Relaxed point defects in SrZnSnSe4 (Fdd2)

Each is one defect in a periodic cell, named by the atoms that it adds and removes. Nearby atoms may have rearranged, and its site needn't be the most stable one. Unless it was free, the lattice is the bulk crystal's, which may come from another functional.

One interstitial Sn atom (Se32Sn9Sr8Zn8, charge +4), loosely relaxed in r2SCAN+rVV10:
57
Lattice="0 -10.9448 6.5073 0 -10.9448 -6.5073 10.949 0 6.5073" pbc="T T T"
Zn 1.7 -9.998 -3.691
Sn 2.76 -13.55 -3.202
Se 2.865 -6.21 -1.766
Se 4.674 -13.724 -1.576
Se 0.818 -13.642 -1.596
Se 2.838 -10.054 -1.518
Zn 2.758 -3.256 -0.185
Sn 2.593 -18.95 -0.04
Zn 2.734 -13.861 -0.028
Sr 5.572 -11.025 0.063
Sn 2.644 -7.858 0.222
Se 4.828 -18.943 1.326
Se 2.739 -11.732 1.388
Se 8.277 -10.275 1.486
Se 2.72 -0.77 1.526
Se 10.179 -13.596 1.624
Se 6.378 -13.512 1.65
Se 0.713 -19.162 1.654
Se 2.787 -15.582 1.75
Se 4.633 -8.26 1.69
Se 2.742 -4.655 1.737
Se 0.735 -8.245 1.755
Se 8.215 -6.323 1.884
Zn 8.331 -12.415 2.781
Sr 5.696 -16.034 3.05
Sr 10.892 -16.312 3.176
Sn 2.723 -13.468 3.207
Sn 8.261 -8.503 3.226
Zn 2.727 -8.373 3.296
Sr 5.486 -5.483 3.305
Sr 10.929 -5.456 3.278
Sn 4.131 -19.147 3.72
Se 2.664 -6.255 4.693
Se 8.239 -15.749 4.78
Se 8.214 -4.741 4.753
Se 10.087 -19.124 4.892
Se 0.836 -13.767 4.896
Se 4.644 -13.641 4.89
Se 6.314 -8.276 4.857
Se 10.196 -8.326 4.884
Se 8.178 -0.907 4.889
Se 6.358 -19.169 4.965
Se 2.709 -10.098 5.022
Se 8.232 -11.799 5.082
Zn 8.56 -17.723 6.123
Sr 5.487 -10.999 6.4
Zn 8.244 -8.147 6.427
Sn 8.184 -13.922 6.501
Sn 8.266 -2.935 6.475
Sr 10.843 -11.033 6.696
Se 8.135 -10.187 7.975
Se 6.258 -13.725 8.135
Se 8.231 -6.354 8.123
Se 10.105 -13.764 8.155
Zn 8.172 -13.635 9.725
Sn 8.253 -8.377 9.668
Sr 10.857 -11.023 12.774

One interstitial Sn atom (Se32Sn9Sr8Zn8, charge +2), loosely relaxed in r2SCAN+rVV10:
57
Lattice="0 -10.9448 6.5073 0 -10.9448 -6.5073 10.949 0 6.5073" pbc="T T T"
Zn 2.77 -9.405 -3.763
Sn 2.747 -13.384 -3.297
Se 4.691 -13.603 -1.667
Se 2.567 -6.069 -1.669
Se 0.859 -13.579 -1.595
Se 2.789 -10.102 -1.475
Zn 2.762 -3.823 -0.438
Zn 2.816 -13.707 -0.053
Sn 2.859 -7.993 -0.084
Sn 2.757 -18.939 -0.032
Sr 0.031 -10.977 0.028
Sr 5.573 -10.917 -0.044
Se 2.792 -11.653 1.454
Se 8.304 -10.309 1.538
Se 2.725 -0.631 1.487
Se 0.84 -19.216 1.619
Se 4.673 -19.188 1.621
Se 2.836 -15.48 1.626
Se 6.322 -13.627 1.632
Se 0.856 -8.133 1.557
Se 4.707 -8.14 1.624
Se 10.147 -13.661 1.652
Se 8.205 -6.297 1.783
Se 2.678 -4.59 1.824
Sr 0.106 -16.38 2.834
Zn 8.228 -12.502 2.787
Sr 5.439 -16.403 3.16
Sn 2.79 -13.44 3.215
Sn 8.173 -8.427 3.162
Zn 2.824 -8.215 3.227
Sr 5.479 -5.41 3.272
Sr 10.933 -16.293 3.521
Se 2.766 -6.195 4.72
Se 8.311 -4.729 4.722
Se 6.297 -19.074 4.842
Se 8.14 -15.764 4.776
Se 0.85 -13.741 4.831
Se 6.278 -8.241 4.837
Se 10.125 -19.087 4.926
Se 4.676 -13.749 4.901
Se 2.721 -10.015 4.873
Se 10.125 -8.27 4.887
Se 8.267 -0.886 4.923
Se 8.199 -11.775 5.058
Zn 8.182 -17.95 6.012
Sr 0.04 -10.958 6.391
Sr 5.412 -10.981 6.445
Sn 10.669 -5.966 6.438
Sn 8.164 -13.912 6.453
Zn 8.094 -8.254 6.467
Sn 8.23 -2.918 6.491
Se 8.211 -10.226 7.971
Se 10.128 -13.69 8.069
Se 8.255 -6.401 8.126
Se 6.311 -13.698 8.18
Zn 8.272 -13.539 9.7
Sn 8.258 -8.466 9.754

One interstitial Sn atom (Se32Sn9Sr8Zn8, charge +3, atomic moments summing to 0.7 μB), relaxed in r2SCAN+rVV10:
57
Lattice="0 -10.9448 6.5073 0 -10.9448 -6.5073 10.949 0 6.5073" pbc="T T T"
Zn 1.81 -9.938 -3.568
Sn 2.755 -13.543 -3.187
Sr 0.019 -5.474 -3.216
Se 2.876 -6.24 -1.768
Se 0.815 -13.666 -1.575
Se 4.67 -13.714 -1.558
Se 2.681 -10.193 -1.296
Zn 2.763 -3.302 -0.174
Sn 2.667 -18.934 -0.055
Zn 2.732 -13.835 0.006
Sr 5.552 -10.99 0.047
Sn 2.658 -7.937 0.144
Se 4.961 -18.721 1.108
Se 2.74 -11.738 1.455
Se 8.287 -10.288 1.463
Se 0.772 -19.181 1.65
Se 10.167 -13.61 1.641
Se 2.731 -0.733 1.574
Se 6.359 -13.525 1.653
Se 0.738 -8.21 1.719
Se 4.631 -8.246 1.681
Se 2.785 -15.565 1.764
Se 2.745 -4.651 1.766
Se 8.235 -6.309 1.863
Zn 8.308 -12.421 2.778
Sr 5.664 -16.076 3.103
Sr 10.893 -16.338 3.178
Sn 8.29 -8.497 3.184
Sn 2.739 -13.479 3.258
Zn 2.711 -8.36 3.262
Sr 5.479 -5.493 3.311
Sn 4.022 -19.242 3.488
Se 2.634 -6.249 4.666
Se 8.221 -4.735 4.747
Se 8.239 -15.747 4.782
Se 6.351 -8.287 4.808
Se 6.259 -19.137 4.88
Se 10.057 -19.136 4.891
Se 0.837 -13.768 4.933
Se 4.662 -13.653 4.942
Se 10.192 -8.31 4.876
Se 8.195 -0.903 4.906
Se 2.708 -10.09 4.998
Se 8.226 -11.801 5.081
Zn 8.494 -17.761 6.1
Sr 5.479 -10.954 6.406
Zn 8.248 -8.138 6.422
Sn 8.19 -13.921 6.507
Sn 8.255 -2.938 6.486
Sr 10.861 -11.021 6.694
Se 8.135 -10.187 7.965
Se 6.269 -13.718 8.149
Se 8.229 -6.358 8.133
Se 10.113 -13.761 8.161
Zn 8.186 -13.622 9.733
Sn 8.203 -8.391 9.681
Sr 10.891 -11.014 12.82

One interstitial Sn atom (Se32Sn9Sr8Zn8, charge +1, atomic moments summing to 0.7 μB), relaxed in r2SCAN+rVV10:
57
Lattice="0 -10.9448 6.5073 0 -10.9448 -6.5073 10.949 0 6.5073" pbc="T T T"
Zn 2.739 -9.396 -3.737
Sn 2.76 -13.38 -3.302
Sr 0.001 -16.284 -3
Se 4.687 -13.625 -1.66
Se 2.62 -6.077 -1.661
Se 0.862 -13.564 -1.608
Se 2.763 -10.099 -1.455
Zn 2.771 -3.839 -0.434
Zn 2.802 -13.718 -0.052
Sr 5.549 -10.947 -0.1
Sn 2.763 -18.935 -0.007
Sr 0.014 -10.927 0.017
Sn 2.849 -7.99 -0.048
Se 8.217 -10.38 1.317
Se 2.774 -11.661 1.451
Se 2.734 -0.619 1.493
Se 0.821 -19.223 1.623
Se 2.81 -15.484 1.64
Se 6.314 -13.654 1.602
Se 4.719 -8.163 1.637
Se 4.652 -19.185 1.678
Se 10.138 -13.634 1.667
Se 0.897 -8.141 1.657
Se 8.195 -6.345 1.801
Se 2.713 -4.592 1.835
Zn 8.199 -12.427 2.72
Sr 0.064 -16.419 2.896
Sr 5.438 -16.397 3.168
Sn 2.775 -13.44 3.221
Sn 8.205 -8.579 3.166
Zn 2.855 -8.214 3.262
Sr 5.524 -5.456 3.28
Se 8.147 -15.761 4.744
Se 8.338 -4.741 4.736
Se 6.296 -19.073 4.84
Se 0.85 -13.746 4.85
Se 2.779 -6.184 4.753
Se 8.269 -0.923 4.831
Se 10.122 -19.072 4.919
Se 4.671 -13.73 4.902
Se 2.719 -10.016 4.906
Se 6.225 -8.208 4.872
Se 8.201 -11.752 5.023
Se 10.198 -8.123 5.004
Zn 8.173 -17.935 6.029
Sn 8.166 -13.905 6.412
Sr 0.01 -10.963 6.388
Sr 5.428 -10.931 6.433
Zn 8.095 -8.202 6.421
Sn 8.245 -2.899 6.473
Sn 10.695 -5.959 6.554
Se 8.21 -10.199 7.95
Se 10.146 -13.717 8.014
Se 6.312 -13.712 8.141
Se 8.245 -6.384 8.14
Zn 8.289 -13.594 9.648
Sn 8.255 -8.453 9.748

Se in place of one Sr atom (Se33Sn8Sr7Zn8, charge +2), loosely relaxed in r2SCAN+rVV10:
56
Lattice="0 -10.9448 6.5073 0 -10.9448 -6.5073 10.949 0 6.5073" pbc="T T T"
Zn 2.788 -9.655 -3.804
Sn 2.804 -13.427 -3.332
Se 2.8 -6.164 -1.781
Se 0.88 -13.675 -1.673
Se 4.717 -13.653 -1.653
Se 2.741 -10.122 -1.469
Zn 2.787 -3.97 -0.522
Sn 2.709 -18.96 -0.099
Zn 2.776 -13.82 -0.081
Sr 5.49 -10.967 -0.079
Sn 2.779 -7.975 -0.056
Sr 0.062 -10.994 0.015
Se 2.795 -11.76 1.423
Se 2.648 -0.739 1.398
Se 8.411 -10.279 1.487
Se 0.773 -8.149 1.519
Se 0.724 -19.335 1.579
Se 4.55 -19.247 1.602
Se 2.783 -15.58 1.628
Se 10.289 -13.559 1.644
Se 6.455 -13.497 1.647
Se 4.615 -8.28 1.705
Se 2.844 -4.643 1.782
Se 8.203 -6.276 1.888
Zn 8.419 -12.657 2.891
Sr 0.031 -5.329 3.011
Sr 5.48 -16.365 3.105
Sn 2.77 -13.518 3.21
Zn 2.587 -8.376 3.173
Sr 0.061 -16.318 3.342
Sn 8.28 -8.412 3.266
Sr 5.476 -5.484 3.351
Se 2.656 -6.264 4.643
Se 8.295 -15.853 4.771
Se 4.725 -13.781 4.843
Se 8.259 -4.607 4.756
Se 6.153 -19.113 4.913
Se 0.914 -13.705 4.911
Se 2.285 -10.084 4.95
Se 6.301 -8.361 4.869
Se 10.15 -8.206 4.943
Se 8.401 -0.75 4.938
Se 9.919 -18.995 5.148
Se 8.236 -11.828 5.104
Zn 7.835 -17.859 6.15
Se 10.491 -20.963 6.436
Sn 8.283 -13.991 6.493
Sr 5.383 -11.102 6.478
Zn 8.207 -8.183 6.493
Sn 8.393 -2.824 6.505
Se 8.19 -10.25 7.973
Se 10.209 -13.727 8.127
Se 6.388 -13.737 8.174
Se 8.202 -6.456 8.251
Zn 8.335 -13.524 9.72
Sn 8.042 -8.526 9.766

Se in place of one Sr atom (Se33Sn8Sr7Zn8, charge +4), loosely relaxed in r2SCAN+rVV10:
56
Lattice="0 -10.9448 6.5073 0 -10.9448 -6.5073 10.949 0 6.5073" pbc="T T T"
Zn 2.717 -9.584 -3.766
Sn 2.895 -13.407 -3.239
Se 0.909 -13.677 -1.672
Se 2.657 -6.005 -1.72
Se 4.76 -13.727 -1.522
Se 2.669 -10.023 -1.444
Zn 3.376 -4.157 -0.335
Se 9.86 -10.474 -0.199
Sr 5.373 -10.925 -0.101
Sn 2.522 -19.071 -0.015
Zn 2.745 -13.779 -0.032
Sr 0.028 -11.002 -0.005
Sn 2.671 -7.895 -0.041
Se 2.808 -11.653 1.349
Se 10.289 -13.435 1.498
Se 2.807 -0.726 1.524
Se 0.622 -19.541 1.588
Se 4.468 -19.167 1.593
Se 8.04 -10.39 1.565
Se 4.59 -8.16 1.626
Se 0.698 -8.138 1.571
Se 6.397 -13.642 1.685
Se 2.678 -15.408 1.816
Se 8.123 -6.365 1.822
Se 2.853 -4.635 1.891
Zn 8.375 -12.722 2.878
Sr 0.032 -16.682 3.009
Sr 5.436 -16.408 3.102
Zn 2.594 -8.287 3.08
Sn 2.797 -13.27 3.242
Sn 8.172 -8.45 3.268
Sr 5.457 -5.541 3.444
Se 2.53 -6.388 4.708
Se 8.388 -4.707 4.726
Se 8.289 -15.882 4.753
Se 2.863 -10.187 4.768
Se 6.118 -19.132 4.869
Se 4.737 -13.669 4.864
Se 6.24 -8.361 4.912
Se 10.103 -8.301 4.872
Se 8.175 -0.861 4.946
Se 1.231 -11.922 4.971
Se 9.903 -19.34 5.089
Se 8.24 -11.905 5.098
Zn 7.87 -17.932 6.061
Sn 8.294 -14.05 6.493
Zn 8.206 -8.201 6.481
Sr 5.503 -11.057 6.639
Sn 8.293 -3.014 6.554
Se 8.222 -10.272 7.973
Se 10.26 -13.806 8.115
Se 6.407 -13.8 8.203
Se 8.174 -6.45 8.21
Sr 10.925 -5.254 9.466
Zn 8.391 -13.734 9.655
Sn 8 -8.516 9.711

Se in place of one Sr atom (Se33Sn8Sr7Zn8, charge -2), loosely relaxed in r2SCAN+rVV10:
56
Lattice="0 -10.9448 6.5073 0 -10.9448 -6.5073 10.949 0 6.5073" pbc="T T T"
Zn 2.737 -9.41 -3.708
Sn 2.777 -13.347 -3.285
Se 2.818 -6.118 -1.678
Se 0.854 -13.595 -1.609
Se 4.671 -13.649 -1.595
Se 2.802 -10.094 -1.398
Zn 2.724 -3.911 -0.452
Sn 2.623 -18.978 0.014
Zn 2.756 -13.79 -0.022
Sn 2.778 -7.96 -0.002
Sr 5.523 -10.89 0.115
Se 2.739 -11.725 1.482
Se 8.29 -10.313 1.527
Se 2.652 -0.614 1.519
Se 4.633 -19.204 1.623
Se 10.154 -13.602 1.624
Se 2.787 -15.53 1.69
Se 6.31 -13.687 1.696
Se 4.68 -8.166 1.675
Se 0.867 -8.144 1.652
Se 0.831 -19.169 1.786
Se 2.762 -4.576 1.846
Se 8.231 -6.339 1.877
Zn 8.257 -12.452 2.758
Sr 0.102 -16.482 3.245
Sr 5.512 -16.511 3.175
Sn 8.208 -8.521 3.24
Sn 2.702 -13.491 3.277
Zn 2.768 -8.305 3.286
Sr 5.461 -5.515 3.316
Se 8.167 -15.733 4.744
Se 2.764 -6.219 4.749
Se 8.231 -4.833 4.729
Se 7.872 -1.174 4.843
Se 0.81 -13.787 4.913
Se 4.645 -13.734 4.907
Se 10.119 -8.256 4.923
Se 6.296 -8.236 4.902
Se 6.42 -19.13 4.969
Se 10.354 -18.619 4.995
Se 2.71 -10.049 4.956
Se 8.179 -11.787 5.061
Zn 8.273 -17.877 6.059
Sn 8.181 -13.926 6.438
Sr 5.366 -10.936 6.485
Zn 8.186 -8.081 6.521
Sr 10.923 -10.917 6.595
Sn 8.242 -3.141 6.599
Se 8.147 -10.158 7.901
Se 6.25 -13.811 8.088
Se 10.1 -13.767 8.118
Se 8.242 -6.462 8.308
Zn 8.18 -13.834 9.647
Sr 10.927 -5.327 9.654
Sn 8.457 -8.664 9.968
Se 9.679 -10.539 11.371

Se in place of one Sr atom (Se33Sn8Sr7Zn8, charge -4), loosely relaxed in r2SCAN+rVV10:
56
Lattice="0 -10.9448 6.5073 0 -10.9448 -6.5073 10.949 0 6.5073" pbc="T T T"
Zn 2.65 -9.442 -3.643
Sn 2.646 -13.456 -3.276
Se 2.862 -6.113 -1.732
Se 0.769 -13.837 -1.646
Se 4.589 -13.581 -1.646
Se 2.556 -10.093 -1.378
Zn 2.8 -3.984 -0.506
Zn 2.655 -13.716 -0.056
Sn 2.083 -7.94 -0.051
Sr 10.853 -10.944 0.001
Sr 5.363 -10.831 0.033
Sn 2.761 -18.96 0.058
Se 2.63 -11.693 1.434
Se 4.457 -8.059 1.437
Se 6.216 -13.724 1.499
Se 8.064 -10.334 1.457
Se 2.71 -0.649 1.538
Se 10.063 -13.679 1.594
Se 8.244 -6.082 1.645
Se 0.759 -19.199 1.676
Se 2.784 -15.481 1.675
Se 4.622 -19.241 1.778
Se 2.76 -4.633 1.8
Se 0.826 -8.357 2.134
Zn 8.074 -12.457 2.626
Sr 5.447 -16.438 3.194
Sr 0.089 -16.335 3.194
Sn 2.8 -13.406 3.232
Sr 5.533 -5.64 3.195
Zn 2.92 -8.31 3.294
Sn 8.967 -8.705 3.408
Se 8.187 -15.798 4.614
Se 8.184 -4.643 4.577
Se 6.682 -8.284 4.84
Se 2.86 -6.223 4.81
Se 6.214 -19.135 4.936
Se 0.906 -13.682 4.933
Se 4.712 -13.7 4.906
Se 8.189 -0.856 4.884
Se 10.039 -19.162 4.97
Se 8.014 -12.191 4.995
Se 9.88 -10.732 4.959
Se 2.879 -10.075 5.034
Se 10.575 -7.145 5.612
Zn 8.13 -17.978 5.985
Sn 8.176 -2.94 6.401
Sr 5.604 -10.848 6.516
Zn 8.496 -8.103 6.501
Sn 8.232 -14.644 6.849
Se 8.395 -10.181 7.929
Se 6.245 -13.677 8.146
Se 10.158 -13.636 8.118
Se 8.106 -6.391 8.321
Zn 8.234 -13.473 9.66
Sr 10.932 -5.554 9.675
Sn 8.127 -8.523 9.767

Se in place of one Sr atom (Se33Sn8Sr7Zn8, charge +1, atomic moments summing to 0.7 μB), relaxed in r2SCAN+rVV10:
56
Lattice="0 -10.9448 6.5073 0 -10.9448 -6.5073 10.949 0 6.5073" pbc="T T T"
Zn 2.75 -9.659 -3.823
Sn 2.796 -13.411 -3.338
Se 2.766 -6.148 -1.792
Se 0.873 -13.655 -1.67
Se 4.694 -13.644 -1.646
Se 2.723 -10.119 -1.48
Zn 2.755 -3.961 -0.512
Zn 2.764 -13.814 -0.071
Sn 2.759 -7.963 -0.081
Sr 0.046 -10.982 0.018
Sr 5.469 -10.97 -0.037
Se 0.73 -19.365 1.441
Se 2.773 -11.753 1.433
Se 2.648 -0.744 1.376
Se 2.765 -15.57 1.636
Se 6.397 -13.613 1.619
Se 0.841 -8.167 1.581
Se 4.689 -8.172 1.572
Se 4.537 -19.232 1.673
Se 10.227 -13.544 1.691
Se 8.087 -10.343 1.693
Se 2.825 -4.634 1.789
Se 8.243 -6.328 1.866
Zn 8.298 -12.616 2.88
Sr 5.474 -16.384 3.13
Zn 2.776 -8.341 3.144
Sr 0.044 -5.318 3.067
Sn 2.75 -13.515 3.226
Sr 0.044 -16.341 3.308
Sn 8.187 -8.432 3.314
Sr 5.495 -5.454 3.327
Se 2.705 -6.266 4.663
Se 8.267 -4.613 4.746
Se 8.275 -15.822 4.788
Se 2.754 -10.118 4.806
Se 4.704 -13.795 4.856
Se 0.882 -13.716 4.911
Se 10.144 -8.231 4.909
Se 6.199 -19.127 4.952
Se 10.006 -19.084 5.017
Se 6.294 -8.202 4.983
Se 8.333 -0.758 4.964
Se 8.215 -11.849 5.127
Zn 7.97 -17.882 6.103
Sn 2.796 -8.114 6.342
Se 10.458 -20.961 6.401
Sr 5.386 -11.058 6.435
Sn 8.245 -13.991 6.527
Zn 8.255 -8.121 6.511
Sn 8.372 -2.838 6.511
Se 8.181 -10.243 7.933
Se 10.183 -13.716 8.145
Se 6.351 -13.719 8.197
Se 8.244 -6.451 8.312
Zn 8.3 -13.5 9.742
Sn 8.034 -8.565 9.762

Se in place of one Sr atom (Se33Sn8Sr7Zn8, charge +5, atomic moments summing to 0.6 μB), loosely relaxed in r2SCAN+rVV10:
56
Lattice="0 -10.9448 6.5073 0 -10.9448 -6.5073 10.949 0 6.5073" pbc="T T T"
Zn 2.567 -9.565 -3.758
Sn 2.845 -13.444 -3.272
Se 2.69 -6.041 -1.765
Se 0.889 -13.671 -1.681
Se 4.718 -13.678 -1.557
Se 2.641 -10.095 -1.457
Zn 3.424 -4.234 -0.347
Sr 5.367 -10.92 -0.118
Se 9.806 -10.425 -0.105
Sn 2.678 -7.929 -0.086
Sn 2.555 -19.043 -0.027
Zn 2.725 -13.772 -0.03
Sr 0.008 -11.008 0.014
Se 2.784 -11.656 1.411
Se 2.824 -0.729 1.418
Se 0.604 -19.521 1.541
Se 10.266 -13.421 1.504
Se 0.702 -8.126 1.526
Se 4.429 -19.267 1.648
Se 7.997 -10.386 1.597
Se 4.582 -8.162 1.605
Se 6.379 -13.644 1.657
Se 2.684 -15.399 1.82
Se 8.118 -6.353 1.819
Se 2.837 -4.666 1.87
Zn 8.342 -12.748 2.887
Sr 0.023 -16.659 3.028
Zn 2.588 -8.211 3.043
Sr 5.456 -16.436 3.075
Sn 2.894 -13.3 3.279
Sn 8.166 -8.423 3.279
Sr 5.466 -5.523 3.448
Se 2.95 -10.127 4.749
Se 2.533 -6.352 4.705
Se 8.381 -4.705 4.725
Se 8.264 -15.89 4.755
Se 6.1 -19.137 4.865
Se 4.809 -13.71 4.903
Se 6.24 -8.337 4.922
Se 10.101 -8.295 4.87
Se 8.208 -0.854 4.953
Se 9.889 -19.323 5.113
Se 8.259 -11.9 5.088
Se 1.392 -11.866 5.169
Zn 7.851 -17.936 6.066
Sn 8.279 -14.048 6.489
Zn 8.217 -8.216 6.494
Sn 8.283 -3.002 6.535
Sr 5.592 -11.044 6.585
Se 8.239 -10.281 7.989
Se 10.265 -13.829 8.085
Se 6.404 -13.782 8.217
Se 8.174 -6.466 8.217
Sr 10.891 -5.264 9.464
Zn 8.408 -13.737 9.643
Sn 7.999 -8.527 9.729

Se in place of one Sr atom (Se33Sn8Sr7Zn8, charge +3, atomic moments summing to 0.7 μB), relaxed in r2SCAN+rVV10:
56
Lattice="0 -10.9448 6.5073 0 -10.9448 -6.5073 10.949 0 6.5073" pbc="T T T"
Zn 2.645 -9.62 -3.796
Sn 2.891 -13.395 -3.264
Se 0.93 -13.677 -1.663
Se 2.651 -5.994 -1.738
Se 4.776 -13.688 -1.569
Se 2.657 -10.047 -1.47
Zn 3.381 -4.151 -0.335
Sr 5.42 -10.906 -0.111
Sn 2.663 -7.905 -0.082
Sn 2.549 -19.084 -0.044
Zn 2.793 -13.801 -0.046
Sr 0.047 -11.014 0.043
Se 2.888 -11.692 1.319
Se 0.606 -19.542 1.515
Se 2.746 -0.753 1.452
Se 4.439 -19.216 1.626
Se 6.381 -13.683 1.649
Se 10.262 -13.409 1.588
Se 0.719 -8.137 1.558
Se 4.588 -8.124 1.572
Se 7.857 -10.414 1.74
Se 2.703 -15.446 1.786
Se 8.098 -6.397 1.864
Se 2.858 -4.644 1.888
Zn 8.3 -12.634 2.886
Sr 0.019 -16.716 3.006
Sr 5.45 -16.419 3.093
Zn 2.631 -8.302 3.06
Sn 2.836 -13.313 3.23
Sn 8.055 -8.495 3.323
Sr 5.476 -5.516 3.466
Se 1.146 -11.863 4.67
Se 2.873 -10.196 4.718
Se 2.556 -6.387 4.689
Se 8.281 -15.902 4.795
Se 8.424 -4.685 4.754
Se 6.113 -19.121 4.867
Se 4.783 -13.697 4.866
Se 10.054 -8.321 4.864
Se 6.182 -8.278 5.024
Se 8.251 -0.837 4.963
Se 9.906 -19.26 5.066
Se 8.245 -11.923 5.155
Zn 7.893 -17.967 6.098
Se 9.967 -21.35 6.235
Sn 8.291 -14.066 6.532
Zn 8.205 -8.188 6.504
Sr 5.498 -11.075 6.644
Sn 8.33 -2.977 6.576
Se 8.217 -10.27 7.984
Se 10.279 -13.841 8.13
Se 8.191 -6.445 8.237
Se 6.426 -13.798 8.256
Sr 10.919 -5.246 9.499
Zn 8.428 -13.684 9.7
Sn 8.009 -8.516 9.729

Se in place of one Sr atom (Se33Sn8Sr7Zn8, charge -1, atomic moments summing to 0.6 μB), loosely relaxed in r2SCAN+rVV10:
56
Lattice="0 -10.9448 6.5073 0 -10.9448 -6.5073 10.949 0 6.5073" pbc="T T T"
Zn 2.697 -9.417 -3.726
Sn 2.787 -13.333 -3.282
Se 2.808 -6.097 -1.676
Se 0.871 -13.609 -1.604
Se 4.693 -13.613 -1.592
Se 2.789 -10.075 -1.409
Zn 2.732 -3.897 -0.432
Sn 2.624 -18.975 0.014
Zn 2.772 -13.773 -0.016
Sr 0.003 -10.93 0.038
Sn 2.763 -7.944 -0.008
Sr 5.487 -10.903 0.142
Se 2.734 -11.712 1.493
Se 8.272 -10.324 1.52
Se 2.63 -0.614 1.509
Se 4.618 -19.211 1.622
Se 0.848 -8.147 1.647
Se 2.799 -15.522 1.687
Se 6.337 -13.68 1.701
Se 10.183 -13.622 1.695
Se 4.672 -8.147 1.66
Se 0.803 -19.148 1.755
Se 8.202 -6.335 1.88
Se 2.768 -4.568 1.86
Zn 8.274 -12.45 2.78
Sr 0.103 -16.464 3.24
Sr 5.495 -16.497 3.168
Sn 8.2 -8.522 3.225
Sn 2.718 -13.489 3.277
Zn 2.765 -8.304 3.267
Sr 5.448 -5.495 3.339
Se 2.717 -6.225 4.746
Se 8.234 -4.771 4.732
Se 8.189 -15.792 4.775
Se 6.399 -19.216 4.905
Se 0.82 -13.765 4.912
Se 4.657 -13.739 4.914
Se 2.652 -10.041 4.941
Se 6.282 -8.257 4.889
Se 10.11 -8.255 4.903
Se 7.998 -1.078 4.915
Se 10.21 -18.823 5.061
Se 8.178 -11.803 5.087
Zn 8.125 -17.925 6.095
Sn 8.193 -13.948 6.456
Sr 5.34 -10.952 6.478
Zn 8.183 -8.099 6.481
Sn 8.294 -3.121 6.636
Se 8.181 -10.179 7.902
Se 6.274 -13.774 8.122
Se 10.111 -13.756 8.13
Se 8.238 -6.426 8.248
Zn 8.197 -13.753 9.667
Sr 10.944 -5.369 9.684
Sn 8.399 -8.554 9.826
Se 9.958 -10.651 11.329

Se in place of one Sr atom (Se33Sn8Sr7Zn8, charge -3, atomic moments summing to 0.6 μB), loosely relaxed in r2SCAN+rVV10:
56
Lattice="0 -10.9448 6.5073 0 -10.9448 -6.5073 10.949 0 6.5073" pbc="T T T"
Zn 2.76 -9.419 -3.692
Sn 2.774 -13.353 -3.273
Se 2.797 -6.124 -1.67
Se 0.858 -13.589 -1.583
Se 4.682 -13.631 -1.591
Se 2.784 -10.105 -1.378
Zn 2.704 -3.911 -0.438
Sn 2.515 -18.968 0.016
Zn 2.764 -13.775 -0.01
Sn 2.761 -7.965 0.014
Sr 5.562 -10.877 0.063
Se 2.723 -11.717 1.487
Se 8.302 -10.289 1.495
Se 2.65 -0.626 1.525
Se 4.588 -19.197 1.582
Se 10.151 -13.661 1.571
Se 2.769 -15.528 1.693
Se 6.279 -13.693 1.653
Se 4.662 -8.176 1.688
Se 0.822 -8.129 1.665
Se 8.202 -6.325 1.832
Se 0.833 -19.181 1.895
Se 2.754 -4.583 1.859
Zn 8.264 -12.47 2.632
Sr 0.068 -16.454 3.199
Sr 5.484 -16.536 3.193
Sr 10.919 -16.251 3.23
Sn 8.218 -8.493 3.212
Sn 2.676 -13.486 3.289
Zn 2.745 -8.285 3.293
Sr 5.482 -5.491 3.27
Se 8.225 -4.76 4.562
Se 8.082 -15.687 4.736
Se 2.813 -6.213 4.756
Se 6.535 -19.214 4.883
Se 0.788 -13.831 4.925
Se 4.614 -13.722 4.926
Se 8.171 -11.773 4.943
Se 6.286 -8.215 4.859
Se 10.102 -8.205 4.924
Se 2.659 -10.043 4.951
Se 7.931 -1.155 4.959
Se 10.485 -18.38 5.266
Zn 8.255 -17.865 6.011
Sn 8.139 -13.856 6.408
Sr 5.376 -10.91 6.464
Zn 8.151 -8.068 6.531
Sr 10.854 -10.897 6.591
Sn 8.224 -3.875 6.937
Se 8.099 -10.117 7.858
Se 6.234 -13.724 8.087
Se 10.061 -13.697 8.094
Se 8.21 -6.211 8.111
Zn 8.154 -13.647 9.672
Sn 8.816 -8.833 10.118
Se 9.915 -10.848 11.315

Se in place of one Zn atom (Se33Sn8Sr8Zn7, charge +2), relaxed in r2SCAN+rVV10:
56
Lattice="0 -10.9448 6.5073 0 -10.9448 -6.5073 10.949 0 6.5073" pbc="T T T"
Zn 2.729 -9.322 -3.747
Sn 2.713 -13.41 -3.355
Se 2.769 -6.014 -1.802
Se 4.622 -13.678 -1.653
Se 0.831 -13.7 -1.626
Se 2.758 -10.1 -1.497
Zn 2.747 -3.859 -0.476
Zn 2.741 -14.277 -0.288
Sn 2.753 -7.909 -0.229
Sr 5.551 -10.937 -0.103
Sn 2.728 -18.901 0.008
Sr 10.823 -10.932 0.021
Se 0.778 -8.095 1.441
Se 4.714 -8.109 1.465
Se 2.709 -0.572 1.518
Se 0.813 -19.121 1.648
Se 4.641 -19.115 1.645
Se 6.271 -13.611 1.639
Se 8.166 -10.304 1.572
Se 10.099 -13.619 1.676
Se 2.764 -11.259 1.742
Se 2.765 -15.354 1.788
Se 8.205 -6.356 1.846
Se 2.714 -4.609 1.783
Zn 8.171 -12.49 2.803
Se 2.744 -8.887 3.024
Sr 0.003 -16.381 3.249
Sr 10.844 -16.352 3.198
Sr 5.539 -16.344 3.19
Sn 2.758 -13.26 3.324
Sn 8.213 -8.481 3.27
Sr 5.523 -5.436 3.272
Se 2.717 -6.515 4.434
Se 8.232 -4.714 4.739
Se 8.205 -15.79 4.824
Se 6.283 -19.08 4.938
Se 10.132 -19.114 4.911
Se 0.832 -13.653 4.922
Se 4.673 -13.658 4.937
Se 6.28 -8.267 4.903
Se 10.14 -8.243 4.929
Se 8.215 -0.897 4.936
Se 8.213 -11.817 5.09
Se 2.726 -10.224 5.204
Zn 8.237 -17.967 6.065
Sn 8.226 -13.946 6.503
Sr 10.933 -10.975 6.48
Zn 8.187 -8.148 6.494
Sn 8.201 -2.943 6.508
Sr 5.543 -10.974 6.605
Se 8.249 -10.199 8.007
Se 10.151 -13.708 8.148
Se 6.31 -13.727 8.165
Se 8.217 -6.399 8.201
Zn 8.239 -13.594 9.738
Sn 8.205 -8.438 9.785
